Relaxed structures from a DFT study of these cases:
- dichlorobis(cyclopentadienyl)hafnium adsorbed on amorphous Al2O3 with 7.2 OH per nm²
- the reaction HfCp2Cl2 → Hf(C5H5)2Cl* + Cl* (HfCp2Cl2 = dichlorobis(cyclopentadienyl)hafnium) on amorphous Al2O3 with 7.2 OH per nm²
- the reaction O-H* + HfCp2Cl2 → O-Hf(C5H5)Cl2* + CpH (HfCp2Cl2 = dichlorobis(cyclopentadienyl)hafnium) on amorphous Al2O3 with 7.2 OH per nm²
- the reaction O-H* + HfCp2Cl2 → O-Hf(C5H5)2Cl* + HCl (HfCp2Cl2 = dichlorobis(cyclopentadienyl)hafnium) on amorphous Al2O3 with 7.2 OH per nm²

They can include metastable forms and reference structures, such as a clean host or a free molecule. Learned potentials proposed many of the starting structures, and made any amorphous part.

A slab (Al36C10ClH23HfO61), relaxed in r2SCAN+rVV10 with the first 52 atoms held:
132
Lattice="10.3634 0 0 -0.0736 10.699 0 0 0 32.5" pbc="T T F"
H 0.559 4.656 6
H 9.607 0.713 6.198
H 5.632 10.403 6.731
O 0.467 5.129 6.828
O 9.748 10.666 6.761
H 9.216 6.821 7.071
O 5.081 10.394 7.52
H 5.85 3.325 7.611
H 1.074 0.032 7.696
O 8.667 6.339 7.703
O 9.895 2.857 7.856
O 7.309 9.059 7.923
O 7.394 1.112 8.008
O 5.21 2.731 8.013
O 2.407 3.369 8.13
Al 9.449 4.684 8.081
Al 1.776 5.05 8.104
O 2.843 6.349 8.106
Al 8.641 10.293 8.097
O 1.708 0.529 8.281
Al 1.059 2.227 8.485
Al 5.694 1.061 8.626
O 7.882 4.029 8.639
O 9.609 8.793 8.656
Al 8.473 2.212 8.85
Al 5.698 9.097 8.78
Al 8.071 7.672 8.858
O 3.776 9.044 9.201
Al 3.864 3.176 9.336
O 0.419 4.942 9.326
O 9.387 0.712 9.424
Al 3.141 7.388 9.432
O 4.031 1.361 9.509
O 6.329 7.542 9.528
Al 2.936 10.63 9.5
O 5.972 10.427 9.972
Al 6.879 4.149 10.114
O 0.801 2.328 10.245
O 5.134 4.168 10.174
Al 10.305 8.272 10.16
O 1.593 7.613 10.329
O 9.011 7.104 10.36
O 7.605 2.534 10.503
O 2.728 4.054 10.619
Al 0.226 0.58 10.739
O 4.096 6.629 10.674
Al 0.954 4.024 10.782
O 1.936 10.629 10.955
O 7.274 5.504 11.122
Al 5.875 6.843 11.183
O 9.971 9.604 11.252
Al 4.009 4.947 11.604
Al 5.891 10.119 11.638
Al 8.892 5.933 11.702
O 10.051 4.545 11.952
Al 8.015 1.819 12.089
Al 1.986 7.266 12.08
O 9.742 1.325 12.215
O 6.375 8.446 12.19
O 4.391 10.535 12.48
O 6.888 0.554 12.576
O 2.476 5.65 12.571
O 5.237 5.973 12.62
O 0.262 7.417 12.66
Al 2.558 10.4 12.692
O 4.511 3.574 12.772
Al 10.094 9.122 12.898
O 2.729 8.534 13.055
O 7.636 3.127 13.183
O 2.308 1.429 13.329
O 8.605 5.92 13.516
O 0.877 10.224 13.538
Al 0.392 1.201 13.719
Al 3.491 2.593 13.839
Al 6.011 3.336 13.78
Al 9.661 4.349 13.81
Al 7.063 8.501 13.87
Al 5.349 0.238 14.025
O 8.813 8.611 13.962
O 0.298 2.911 14.335
Al 2.264 5.36 14.316
Al 5.128 6.144 14.322
O 5.075 1.912 14.486
O 0.54 5.503 14.533
Al 9.952 7.029 14.452
H 1.234 3.248 14.657
O 2.626 3.746 14.806
O 6.487 7.147 14.816
O 6.612 9.984 14.777
O 9.395 0.913 14.943
O 6.042 4.717 14.919
O 3.494 6.581 14.874
Al 2.836 8.347 14.922
O 3.861 9.995 14.867
Al 7.639 5.623 15.106
O 0.976 8.033 15.164
O 8.649 4.128 15.355
Al 8.024 10.647 15.664
H 3.854 10.25 15.808
Al 9.147 2.501 15.884
O 8.857 6.736 15.947
H 0.851 8.281 16.088
H 8.573 7.587 16.343
O 7.605 1.542 16.389
O 2.928 8.561 16.686
O 8.467 9.391 16.787
H 6.889 1.716 17.003
O 10.165 2.461 17.27
H 4.409 6.253 17.362
H 6.237 8.228 17.402
H 0.339 3.222 17.486
H 0.74 10.575 17.531
H 8.848 9.632 17.634
Cl 4.667 0.362 17.84
C 4.682 6.855 18.216
C 5.631 7.895 18.232
H 0.359 8.008 18.349
Hf 3.372 8.991 18.47
C 1.077 10.126 18.455
C 0.886 8.789 18.881
C 1.906 0.091 19.443
H 2.231 1.118 19.39
C 4.051 6.812 19.482
C 5.622 8.471 19.532
H 3.282 6.116 19.781
H 6.23 9.303 19.854
C 1.525 8.634 20.137
C 4.66 7.799 20.306
C 2.111 9.876 20.484
H 1.54 7.735 20.731
H 4.407 8.009 21.334
H 2.673 10.086 21.381

A slab (Al36C10ClH23HfO61), relaxed in r2SCAN+rVV10 with the first 52 atoms held:
132
Lattice="10.3634 0 0 -0.0736 10.699 0 0 0 32.5" pbc="T T F"
H 0.559 4.656 6
H 9.607 0.713 6.198
H 5.632 10.403 6.731
O 0.467 5.129 6.828
O 9.748 10.666 6.761
H 9.216 6.821 7.071
O 5.081 10.394 7.52
H 5.85 3.325 7.611
H 1.074 0.032 7.696
O 8.667 6.339 7.703
O 9.895 2.857 7.856
O 7.309 9.059 7.923
O 7.394 1.112 8.008
O 5.21 2.731 8.013
O 2.407 3.369 8.13
Al 9.449 4.684 8.081
Al 1.776 5.05 8.104
O 2.843 6.349 8.106
Al 8.641 10.293 8.097
O 1.708 0.529 8.281
Al 1.059 2.227 8.485
Al 5.694 1.061 8.626
O 7.882 4.029 8.639
O 9.609 8.793 8.656
Al 8.473 2.212 8.85
Al 5.698 9.097 8.78
Al 8.071 7.672 8.858
O 3.776 9.044 9.201
Al 3.864 3.176 9.336
O 0.419 4.942 9.326
O 9.387 0.712 9.424
Al 3.141 7.388 9.432
O 4.031 1.361 9.509
O 6.329 7.542 9.528
Al 2.936 10.63 9.5
O 5.972 10.427 9.972
Al 6.879 4.149 10.114
O 0.801 2.328 10.245
O 5.134 4.168 10.174
Al 10.305 8.272 10.16
O 1.593 7.613 10.329
O 9.011 7.104 10.36
O 7.605 2.534 10.503
O 2.728 4.054 10.619
Al 0.226 0.58 10.739
O 4.096 6.629 10.674
Al 0.954 4.024 10.782
O 1.936 10.629 10.955
O 7.274 5.504 11.122
Al 5.875 6.843 11.183
O 9.971 9.604 11.252
Al 4.009 4.947 11.604
Al 5.891 10.119 11.638
Al 8.892 5.933 11.702
O 10.051 4.545 11.952
Al 8.016 1.818 12.089
Al 1.985 7.265 12.081
O 9.742 1.325 12.215
O 6.375 8.446 12.19
O 4.391 10.535 12.481
O 6.888 0.555 12.576
O 2.475 5.65 12.571
O 5.237 5.973 12.62
O 0.261 7.417 12.659
Al 2.557 10.4 12.692
O 4.511 3.573 12.771
Al 10.093 9.122 12.898
O 2.728 8.534 13.056
O 7.638 3.126 13.183
O 2.308 1.428 13.329
O 8.605 5.92 13.516
O 0.877 10.223 13.537
Al 0.392 1.201 13.719
Al 3.491 2.592 13.839
Al 6.011 3.335 13.781
Al 9.66 4.348 13.809
Al 7.062 8.501 13.87
Al 5.348 0.237 14.026
O 8.813 8.611 13.962
O 0.299 2.911 14.334
Al 2.263 5.359 14.316
Al 5.127 6.143 14.321
O 5.075 1.911 14.486
O 0.54 5.502 14.532
Al 9.952 7.029 14.452
H 1.235 3.248 14.655
O 2.626 3.746 14.805
O 6.487 7.146 14.816
O 6.612 9.984 14.777
O 9.394 0.913 14.942
O 6.042 4.717 14.919
O 3.493 6.581 14.874
Al 2.837 8.347 14.924
O 3.863 9.993 14.87
Al 7.639 5.623 15.105
O 0.975 8.034 15.164
O 8.649 4.128 15.355
Al 8.024 10.647 15.664
H 3.859 10.245 15.812
Al 9.147 2.501 15.884
O 8.857 6.736 15.948
H 0.848 8.287 16.086
H 8.572 7.587 16.343
O 7.604 1.543 16.387
O 2.928 8.558 16.688
O 8.467 9.393 16.788
H 6.888 1.718 17.002
O 10.166 2.458 17.269
H 4.433 6.261 17.346
H 6.257 8.239 17.44
H 0.339 3.219 17.486
H 0.751 10.587 17.537
H 8.851 9.636 17.633
Cl 4.671 0.352 17.844
C 4.691 6.854 18.211
C 5.636 7.896 18.256
H 0.355 8.019 18.344
Hf 3.369 8.986 18.474
C 1.083 10.133 18.46
C 0.885 8.795 18.881
H 2.242 1.116 19.408
C 1.912 0.09 19.454
C 4.038 6.796 19.465
C 5.603 8.457 19.562
H 3.264 6.095 19.742
H 6.202 9.287 19.903
C 1.519 8.632 20.137
C 4.631 7.773 20.311
C 2.11 9.869 20.491
H 1.53 7.728 20.727
H 4.359 7.97 21.336
H 2.67 10.072 21.391

A slab (Al36H14O61), relaxed in r2SCAN+rVV10 with the first 52 atoms held:
111
Lattice="10.3634 0 0 -0.0736 10.699 0 0 0 32.5" pbc="T T F"
H 0.559 4.656 6
H 9.607 0.713 6.198
H 5.632 10.403 6.731
O 0.467 5.129 6.828
O 9.748 10.666 6.761
H 9.216 6.821 7.071
O 5.081 10.394 7.52
H 5.85 3.325 7.611
H 1.074 0.032 7.696
O 8.667 6.339 7.703
O 9.895 2.857 7.856
O 7.309 9.059 7.923
O 7.394 1.112 8.008
O 5.21 2.731 8.013
O 2.407 3.369 8.13
Al 9.449 4.684 8.081
Al 1.776 5.05 8.104
O 2.843 6.349 8.106
Al 8.641 10.293 8.097
O 1.708 0.529 8.281
Al 1.059 2.227 8.485
Al 5.694 1.061 8.626
O 7.882 4.029 8.639
O 9.609 8.793 8.656
Al 8.473 2.212 8.85
Al 5.698 9.097 8.78
Al 8.071 7.672 8.858
O 3.776 9.044 9.201
Al 3.864 3.176 9.336
O 0.419 4.942 9.326
O 9.387 0.712 9.424
Al 3.141 7.388 9.432
O 4.031 1.361 9.509
O 6.329 7.542 9.528
Al 2.936 10.63 9.5
O 5.972 10.427 9.972
Al 6.879 4.149 10.114
O 0.801 2.328 10.245
O 5.134 4.168 10.174
Al 10.305 8.272 10.16
O 1.593 7.613 10.329
O 9.011 7.104 10.36
O 7.605 2.534 10.503
O 2.728 4.054 10.619
Al 0.226 0.58 10.739
O 4.096 6.629 10.674
Al 0.954 4.024 10.782
O 1.936 10.629 10.955
O 7.274 5.504 11.122
Al 5.875 6.843 11.183
O 9.971 9.604 11.252
Al 4.009 4.947 11.604
Al 5.889 10.122 11.642
Al 8.892 5.933 11.701
O 10.053 4.546 11.951
Al 8.016 1.819 12.087
Al 1.987 7.265 12.084
O 9.744 1.326 12.216
O 6.375 8.449 12.192
O 4.389 10.533 12.5
O 6.891 0.555 12.574
O 2.478 5.649 12.571
O 5.235 5.972 12.621
O 0.264 7.423 12.662
Al 2.554 10.393 12.686
O 4.518 3.566 12.765
Al 10.094 9.124 12.898
O 2.734 8.532 13.062
O 7.635 3.125 13.177
O 2.313 1.423 13.325
O 8.61 5.927 13.51
O 0.881 10.223 13.53
Al 0.406 1.205 13.711
Al 3.496 2.589 13.828
Al 6.015 3.335 13.78
Al 9.673 4.359 13.809
Al 7.063 8.505 13.874
Al 5.345 0.234 14.042
O 8.814 8.626 13.967
O 0.304 2.914 14.336
Al 2.266 5.353 14.318
Al 5.129 6.141 14.326
O 5.074 1.912 14.499
O 0.546 5.511 14.525
Al 9.958 7.035 14.459
H 1.245 3.253 14.664
O 2.625 3.736 14.793
O 6.488 7.145 14.808
O 6.623 9.996 14.781
O 6.047 4.714 14.917
O 3.492 6.569 14.881
Al 2.844 8.333 14.932
O 3.894 9.98 14.909
O 9.434 0.912 14.955
Al 7.644 5.624 15.097
O 0.982 8.04 15.172
O 8.654 4.132 15.342
Al 8.048 10.654 15.649
Al 9.192 2.521 15.87
O 8.854 6.74 15.938
H 3.907 10.037 15.881
H 0.843 8.332 16.081
O 7.615 1.565 16.346
H 8.566 7.583 16.343
O 2.995 8.62 16.693
O 8.474 9.411 16.786
H 6.919 1.819 16.952
O 10.154 2.648 17.28
H 3.034 7.872 17.286
H 0.338 1.941 17.615
H 8.796 9.632 17.66

A slab (Al36C5Cl2H18HfO61), relaxed in r2SCAN+rVV10 with the first 52 atoms held:
123
Lattice="10.3634 0 0 -0.0736 10.699 0 0 0 32.5" pbc="T T F"
H 0.559 4.656 6
H 9.607 0.713 6.198
H 5.632 10.403 6.731
O 0.467 5.129 6.828
O 9.748 10.666 6.761
H 9.216 6.821 7.071
O 5.081 10.394 7.52
H 5.85 3.325 7.611
H 1.074 0.032 7.696
O 8.667 6.339 7.703
O 9.895 2.857 7.856
O 7.309 9.059 7.923
O 7.394 1.112 8.008
O 5.21 2.731 8.013
O 2.407 3.369 8.13
Al 9.449 4.684 8.081
Al 1.776 5.05 8.104
O 2.843 6.349 8.106
Al 8.641 10.293 8.097
O 1.708 0.529 8.281
Al 1.059 2.227 8.485
Al 5.694 1.061 8.626
O 7.882 4.029 8.639
O 9.609 8.793 8.656
Al 8.473 2.212 8.85
Al 5.698 9.097 8.78
Al 8.071 7.672 8.858
O 3.776 9.044 9.201
Al 3.864 3.176 9.336
O 0.419 4.942 9.326
O 9.387 0.712 9.424
Al 3.141 7.388 9.432
O 4.031 1.361 9.509
O 6.329 7.542 9.528
Al 2.936 10.63 9.5
O 5.972 10.427 9.972
Al 6.879 4.149 10.114
O 0.801 2.328 10.245
O 5.134 4.168 10.174
Al 10.305 8.272 10.16
O 1.593 7.613 10.329
O 9.011 7.104 10.36
O 7.605 2.534 10.503
O 2.728 4.054 10.619
Al 0.226 0.58 10.739
O 4.096 6.629 10.674
Al 0.954 4.024 10.782
O 1.936 10.629 10.955
O 7.274 5.504 11.122
Al 5.875 6.843 11.183
O 9.971 9.604 11.252
Al 4.009 4.947 11.604
Al 5.891 10.112 11.635
Al 8.892 5.931 11.701
O 10.055 4.545 11.953
Al 8.012 1.819 12.09
Al 1.988 7.264 12.08
O 9.739 1.322 12.221
O 6.376 8.447 12.193
O 4.391 10.535 12.474
O 6.88 0.553 12.579
O 2.483 5.653 12.577
O 5.236 5.975 12.623
O 0.269 7.424 12.661
Al 2.558 10.405 12.69
O 4.515 3.57 12.765
Al 10.097 9.126 12.896
O 2.73 8.537 13.053
O 7.627 3.123 13.179
O 2.31 1.43 13.329
O 8.609 5.923 13.511
O 0.88 10.226 13.539
Al 0.394 1.205 13.725
Al 3.492 2.597 13.834
Al 6.009 3.34 13.782
Al 9.676 4.357 13.816
Al 7.066 8.506 13.876
Al 5.368 0.248 14.004
O 8.816 8.613 13.953
O 0.307 2.915 14.34
Al 2.268 5.364 14.326
Al 5.128 6.148 14.326
Al 9.953 7.036 14.45
O 5.072 1.911 14.487
O 0.546 5.515 14.528
H 1.236 3.252 14.676
O 2.64 3.753 14.802
O 6.488 7.149 14.815
O 6.614 9.991 14.783
O 6.043 4.72 14.92
O 3.495 6.597 14.882
Al 2.834 8.349 14.909
O 3.866 9.993 14.859
O 9.413 0.917 14.968
Al 7.644 5.625 15.099
O 0.981 8.043 15.174
O 8.653 4.132 15.346
Al 8.024 10.659 15.674
H 3.833 10.289 15.784
Al 9.16 2.518 15.9
O 8.854 6.747 15.937
H 0.826 8.273 16.099
H 8.56 7.596 16.331
O 7.583 1.566 16.359
O 2.925 8.582 16.701
O 8.432 9.405 16.805
H 6.879 1.771 16.976
O 10.15 2.643 17.288
H 9.084 9.579 17.49
H 0.152 1.888 17.746
Cl 4.343 0.568 17.926
H 4.003 6.288 18.293
Hf 3.091 9.24 18.427
H 5.976 8.094 18.591
Cl 0.838 9.884 18.922
C 4.055 7.056 19.05
C 5.089 8.009 19.204
C 3.058 7.336 20.016
H 2.129 6.799 20.141
C 4.744 8.858 20.29
H 5.326 9.696 20.642
C 3.495 8.441 20.792
H 2.943 8.903 21.597

A slab (Al36C5Cl2H18HfO61), relaxed in r2SCAN+rVV10 with the first 52 atoms held:
123
Lattice="10.3634 0 0 -0.0736 10.699 0 0 0 32.5" pbc="T T F"
H 0.559 4.656 6
H 9.607 0.713 6.198
H 5.632 10.403 6.731
O 0.467 5.129 6.828
O 9.748 10.666 6.761
H 9.216 6.821 7.071
O 5.081 10.394 7.52
H 5.85 3.325 7.611
H 1.074 0.032 7.696
O 8.667 6.339 7.703
O 9.895 2.857 7.856
O 7.309 9.059 7.923
O 7.394 1.112 8.008
O 5.21 2.731 8.013
O 2.407 3.369 8.13
Al 9.449 4.684 8.081
Al 1.776 5.05 8.104
O 2.843 6.349 8.106
Al 8.641 10.293 8.097
O 1.708 0.529 8.281
Al 1.059 2.227 8.485
Al 5.694 1.061 8.626
O 7.882 4.029 8.639
O 9.609 8.793 8.656
Al 8.473 2.212 8.85
Al 5.698 9.097 8.78
Al 8.071 7.672 8.858
O 3.776 9.044 9.201
Al 3.864 3.176 9.336
O 0.419 4.942 9.326
O 9.387 0.712 9.424
Al 3.141 7.388 9.432
O 4.031 1.361 9.509
O 6.329 7.542 9.528
Al 2.936 10.63 9.5
O 5.972 10.427 9.972
Al 6.879 4.149 10.114
O 0.801 2.328 10.245
O 5.134 4.168 10.174
Al 10.305 8.272 10.16
O 1.593 7.613 10.329
O 9.011 7.104 10.36
O 7.605 2.534 10.503
O 2.728 4.054 10.619
Al 0.226 0.58 10.739
O 4.096 6.629 10.674
Al 0.954 4.024 10.782
O 1.936 10.629 10.955
O 7.274 5.504 11.122
Al 5.875 6.843 11.183
O 9.971 9.604 11.252
Al 4.009 4.947 11.604
Al 5.889 10.118 11.638
Al 8.89 5.93 11.7
O 10.056 4.548 11.953
Al 8.012 1.818 12.091
Al 1.99 7.269 12.083
O 9.739 1.325 12.213
O 6.375 8.446 12.187
O 4.39 10.531 12.485
O 6.886 0.55 12.58
O 2.479 5.653 12.571
O 5.238 5.972 12.618
O 0.274 7.431 12.673
Al 2.554 10.404 12.697
O 4.511 3.574 12.771
Al 10.092 9.131 12.897
O 2.732 8.537 13.064
O 7.624 3.125 13.179
O 2.304 1.434 13.323
O 8.613 5.928 13.512
O 0.875 10.228 13.543
Al 0.386 1.206 13.721
Al 3.487 2.596 13.835
Al 6.007 3.336 13.785
Al 9.676 4.36 13.814
Al 7.066 8.506 13.865
Al 5.347 0.241 14.024
O 8.814 8.618 13.958
O 0.305 2.917 14.334
Al 2.27 5.362 14.317
Al 5.131 6.143 14.319
O 5.065 1.912 14.489
O 0.549 5.514 14.535
Al 9.962 7.041 14.455
H 1.237 3.249 14.662
O 2.634 3.751 14.807
O 6.49 7.149 14.806
O 6.598 9.979 14.782
O 9.375 0.927 14.929
O 6.044 4.72 14.92
O 3.499 6.585 14.872
Al 2.838 8.345 14.926
O 3.83 10.016 14.876
Al 7.645 5.628 15.099
O 0.991 8.041 15.197
O 8.652 4.136 15.344
Al 8.013 10.658 15.663
H 3.79 10.303 15.804
Al 9.13 2.507 15.885
O 8.861 6.745 15.939
H 0.864 8.221 16.137
H 8.587 7.592 16.347
O 7.57 1.559 16.357
O 2.985 8.519 16.713
O 8.447 9.41 16.793
H 6.912 1.723 17.036
H 6.399 7.857 17.204
O 10.108 2.447 17.286
H 4.464 5.984 17.421
H 8.989 9.644 17.55
H 0.265 3.191 17.584
Cl 4.727 0.305 17.962
C 5.848 7.6 18.097
C 4.83 6.623 18.211
Hf 3.727 8.822 18.399
C 5.982 8.24 19.357
C 4.317 6.682 19.53
H 6.665 9.045 19.58
Cl 1.853 9.102 19.811
H 3.512 6.081 19.926
C 5.041 7.673 20.24
H 4.866 7.967 21.264

A slab (Al36C10Cl2H24HfO61), relaxed in r2SCAN+rVV10 with the first 52 atoms held:
134
Lattice="10.3634 0 0 -0.0736 10.699 0 0 0 32.5" pbc="T T F"
H 0.559 4.656 6
H 9.607 0.713 6.199
H 5.632 10.403 6.731
O 0.467 5.129 6.829
O 9.748 10.666 6.761
H 9.216 6.821 7.071
O 5.081 10.394 7.52
H 5.85 3.325 7.611
H 1.074 0.032 7.696
O 8.667 6.339 7.703
O 9.895 2.857 7.856
O 7.309 9.059 7.923
O 7.394 1.112 8.008
O 5.21 2.731 8.013
O 2.407 3.369 8.13
Al 9.449 4.684 8.081
Al 1.776 5.05 8.104
O 2.843 6.349 8.106
Al 8.641 10.293 8.097
O 1.708 0.529 8.281
Al 1.059 2.227 8.485
Al 5.694 1.061 8.626
O 7.882 4.029 8.639
O 9.609 8.793 8.656
Al 8.473 2.212 8.85
Al 5.698 9.097 8.78
Al 8.071 7.672 8.858
O 3.776 9.044 9.201
Al 3.864 3.176 9.336
O 0.419 4.942 9.326
O 9.387 0.712 9.424
Al 3.141 7.388 9.432
O 4.031 1.361 9.509
O 6.329 7.542 9.528
Al 2.936 10.63 9.5
O 5.972 10.427 9.972
Al 6.879 4.149 10.114
O 0.801 2.328 10.245
O 5.134 4.168 10.174
Al 10.305 8.272 10.16
O 1.593 7.613 10.329
O 9.011 7.104 10.36
O 7.605 2.534 10.503
O 2.728 4.054 10.619
Al 0.226 0.58 10.739
O 4.096 6.629 10.674
Al 0.954 4.024 10.781
O 1.936 10.629 10.955
O 7.274 5.504 11.122
Al 5.875 6.843 11.183
O 9.971 9.604 11.252
Al 4.009 4.947 11.604
Al 5.9 10.112 11.636
Al 8.89 5.937 11.705
O 10.059 4.555 11.961
Al 8.007 1.82 12.094
Al 1.979 7.256 12.076
O 9.736 1.33 12.214
O 6.383 8.445 12.195
O 4.398 10.528 12.474
O 6.888 0.542 12.591
O 2.471 5.642 12.571
O 5.238 5.97 12.618
O 0.263 7.429 12.669
Al 2.56 10.403 12.705
O 4.507 3.571 12.768
Al 10.096 9.131 12.895
O 2.734 8.527 13.034
O 7.595 3.118 13.175
O 2.297 1.445 13.308
O 8.616 5.944 13.516
O 0.872 10.235 13.538
Al 0.388 1.218 13.719
Al 3.473 2.605 13.825
Al 5.994 3.342 13.792
Al 9.697 4.388 13.825
Al 7.066 8.515 13.878
Al 5.341 0.252 14.009
O 8.817 8.645 13.974
O 0.312 2.932 14.34
Al 2.274 5.359 14.323
Al 5.13 6.15 14.319
O 5.043 1.91 14.501
O 0.56 5.547 14.547
Al 9.965 7.063 14.484
H 1.235 3.254 14.69
O 2.648 3.756 14.819
O 3.491 6.603 14.838
O 6.482 7.158 14.811
O 6.572 9.989 14.803
O 3.716 10.061 14.823
O 9.366 0.957 14.927
O 6.035 4.726 14.924
Al 2.834 8.35 14.886
Al 7.64 5.636 15.095
O 0.997 8.093 15.2
O 8.644 4.145 15.322
H 3.37 10.528 15.603
Al 8.015 10.678 15.66
Al 9.139 2.537 15.894
O 8.847 6.752 15.942
H 0.723 8.728 15.881
O 7.567 1.573 16.381
H 8.569 7.59 16.365
O 3.21 8.361 16.714
O 8.463 9.43 16.782
Cl 1.614 0.075 16.874
H 3.407 7.433 16.975
H 4.622 1.004 17.075
H 7.045 1.718 17.173
O 10.074 2.735 17.305
H 3.918 4.89 17.31
H 1.258 5.247 17.435
H 5.859 9.376 17.486
H 9.016 9.649 17.537
H 0.262 2.044 17.67
C 4.688 0.456 18.006
C 3.411 5.6 17.951
C 1.996 5.795 18.007
C 5.313 9.944 18.225
Hf 2.886 9.41 18.509
C 4.014 6.462 18.855
C 1.728 6.78 18.941
H 5.075 6.535 19.053
C 4.067 0.839 19.222
H 0.75 7.104 19.265
H 3.432 1.701 19.364
C 2.986 7.263 19.47
C 5.117 9.576 19.579
Cl 1.096 9.858 20.041
H 5.521 8.7 20.061
C 4.311 10.567 20.193
H 3.076 7.652 20.484
H 3.961 10.559 21.214

A slab (Al36C10Cl2H24HfO61), relaxed in r2SCAN+rVV10 with the first 52 atoms held:
134
Lattice="10.3634 0 0 -0.0736 10.699 0 0 0 32.5" pbc="T T F"
H 0.559 4.656 6
H 9.607 0.713 6.199
H 5.632 10.403 6.731
O 0.467 5.129 6.829
O 9.748 10.666 6.761
H 9.216 6.821 7.071
O 5.081 10.394 7.52
H 5.85 3.325 7.611
H 1.074 0.032 7.696
O 8.667 6.339 7.703
O 9.895 2.857 7.856
O 7.309 9.059 7.923
O 7.394 1.112 8.008
O 5.21 2.731 8.013
O 2.407 3.369 8.13
Al 9.449 4.684 8.081
Al 1.776 5.05 8.104
O 2.843 6.349 8.106
Al 8.641 10.293 8.097
O 1.708 0.529 8.281
Al 1.059 2.227 8.485
Al 5.694 1.061 8.626
O 7.882 4.029 8.639
O 9.609 8.793 8.656
Al 8.473 2.212 8.85
Al 5.698 9.097 8.78
Al 8.071 7.672 8.858
O 3.776 9.044 9.201
Al 3.864 3.176 9.336
O 0.419 4.942 9.326
O 9.387 0.712 9.424
Al 3.141 7.388 9.432
O 4.031 1.361 9.509
O 6.329 7.542 9.528
Al 2.936 10.63 9.5
O 5.972 10.427 9.972
Al 6.879 4.149 10.114
O 0.801 2.328 10.245
O 5.134 4.168 10.174
Al 10.305 8.272 10.16
O 1.593 7.613 10.329
O 9.011 7.104 10.36
O 7.605 2.534 10.503
O 2.728 4.054 10.619
Al 0.226 0.58 10.739
O 4.096 6.629 10.674
Al 0.954 4.024 10.781
O 1.936 10.629 10.955
O 7.274 5.504 11.122
Al 5.875 6.843 11.183
O 9.971 9.604 11.252
Al 4.009 4.947 11.604
Al 5.908 10.112 11.628
Al 8.892 5.934 11.702
O 10.049 4.539 11.96
Al 8.016 1.821 12.089
Al 1.975 7.258 12.074
O 9.744 1.335 12.22
O 6.379 8.441 12.184
O 4.397 10.54 12.426
O 6.888 0.555 12.577
O 2.461 5.638 12.571
O 5.231 5.975 12.624
O 0.248 7.417 12.662
Al 2.571 10.4 12.724
O 4.5 3.576 12.767
Al 10.093 9.129 12.902
O 2.72 8.518 13.039
O 7.621 3.131 13.172
O 2.279 1.471 13.303
O 8.599 5.929 13.513
O 0.875 10.23 13.549
Al 0.384 1.202 13.735
Al 3.476 2.604 13.828
Al 6.001 3.346 13.777
Al 9.646 4.347 13.815
Al 7.048 8.503 13.866
Al 5.319 0.257 13.974
O 8.798 8.641 13.967
Al 2.256 5.392 14.319
Al 5.113 6.151 14.33
O 0.293 2.909 14.394
O 5.05 1.917 14.481
O 0.532 5.495 14.534
Al 9.941 7.027 14.451
H 1.184 3.244 14.727
O 3.681 10.113 14.728
O 6.475 7.153 14.818
O 6.536 9.981 14.76
O 9.335 0.942 14.912
O 2.693 3.79 14.86
O 6.029 4.722 14.911
O 3.481 6.607 14.861
Al 2.811 8.358 14.916
Al 7.623 5.626 15.101
O 0.964 8.03 15.157
O 8.623 4.129 15.336
H 3.326 10.61 15.494
Al 7.98 10.655 15.624
Al 9.078 2.504 15.914
O 8.841 6.744 15.937
H 0.839 8.288 16.08
O 7.521 1.547 16.348
H 8.539 7.599 16.312
H 3.181 3.927 16.387
O 2.942 8.595 16.674
O 8.428 9.395 16.738
Cl 2.119 0.909 16.849
H 5.08 0.838 16.868
H 6.976 1.691 17.124
H 5.688 8.942 17.106
O 9.835 2.508 17.449
H 0.365 2.812 17.599
Cl 3.576 4.228 17.641
H 8.33 9.554 17.679
C 5.081 0.249 17.774
H -0.026 8.343 17.777
C 5.361 9.592 17.903
Hf 2.869 9.7 18.208
C 0.573 8.691 18.605
H 0.026 0.129 18.788
C 4.635 0.72 19.043
H 1.773 6.896 19.142
H 4.276 1.719 19.243
C 5.089 9.201 19.238
C 0.527 9.991 19.161
C 1.5 7.922 19.342
H 5.243 8.216 19.652
C 4.637 10.35 19.946
C 1.419 10.023 20.257
C 2.021 8.745 20.368
H 1.696 0.182 20.881
H 4.361 10.381 20.988
H 2.745 8.443 21.109
